Relaxed structures: Rb4VS4

One point defect at a time was put into Rb4VS4: V vacancy; S interstitial. The perfect cell has 36 atoms. Its lattice was held, and the atoms relaxed.

A neutral V vacancy in Rb4VS4 (P-43m), 36-atom cell, spin-polarized, relaxed in PBE (VASP):
{"group": "I-43m", "cell": {"a": 13.414}, "sites": [["Rb", "8c", 0.1086, 0.1086, 0.8914], ["Rb", "24g", 0.1321, 0.3437, 0.6563], ["S", "8c", 0.1336, 0.1336, 0.1336], ["S", "24g", 0.0919, 0.0919, 0.5962], ["V", "6b", 0, 0, 0.5]]}

A neutral S interstitial in Rb4VS4 (P-43m), 36-atom cell, spin-polarized, relaxed in PBE (VASP):
37
Lattice="6.7068 6.7068 6.7068 -6.7068 6.7068 -6.7068 -6.7068 6.7068 6.7068" pbc="T T T"
Rb -6.002 8.802 -2.095
Rb -2.196 5.58 -1.3
S -4.882 6.87 -0.163
Rb -2.196 8.007 1.127
Rb 1.305 5.362 1.345
Rb -7.598 8.115 1.305
Rb -5.201 12.131 1.514
S -8.626 11.344 2.002
S -1.919 11.411 2.07
S -4.682 15.338 2.096
S -2.048 4.495 2.212
S -4.665 9.201 2.492
V -9.85 9.872 3.134
V -3.439 16.688 3.433
V -3.143 10.28 3.541
S 2.042 10.921 4.212
S 2.147 4.847 4.547
S -8.694 15.66 4.461
S -8.614 8.74 4.581
S -1.907 8.832 4.674
S -2.364 15.351 4.77
S -4.682 18.024 4.783
S -4.219 11.62 4.863
Rb 1.479 7.98 5.085
Rb -1.558 5.359 5.321
Rb -0.891 12.109 5.299
Rb -5.492 14.801 5.32
Rb -5.228 8.329 5.433
Rb -1.386 8.19 8.049
Rb -5.201 18.607 7.989
Rb 5.149 8.093 8.055
Rb 0.96 11.586 8.534
S -4.219 15.258 8.501
S -4.56 8.867 8.567
S -2.198 11.501 8.62
V -3.332 10.183 9.938
Rb -1.386 12.071 11.93
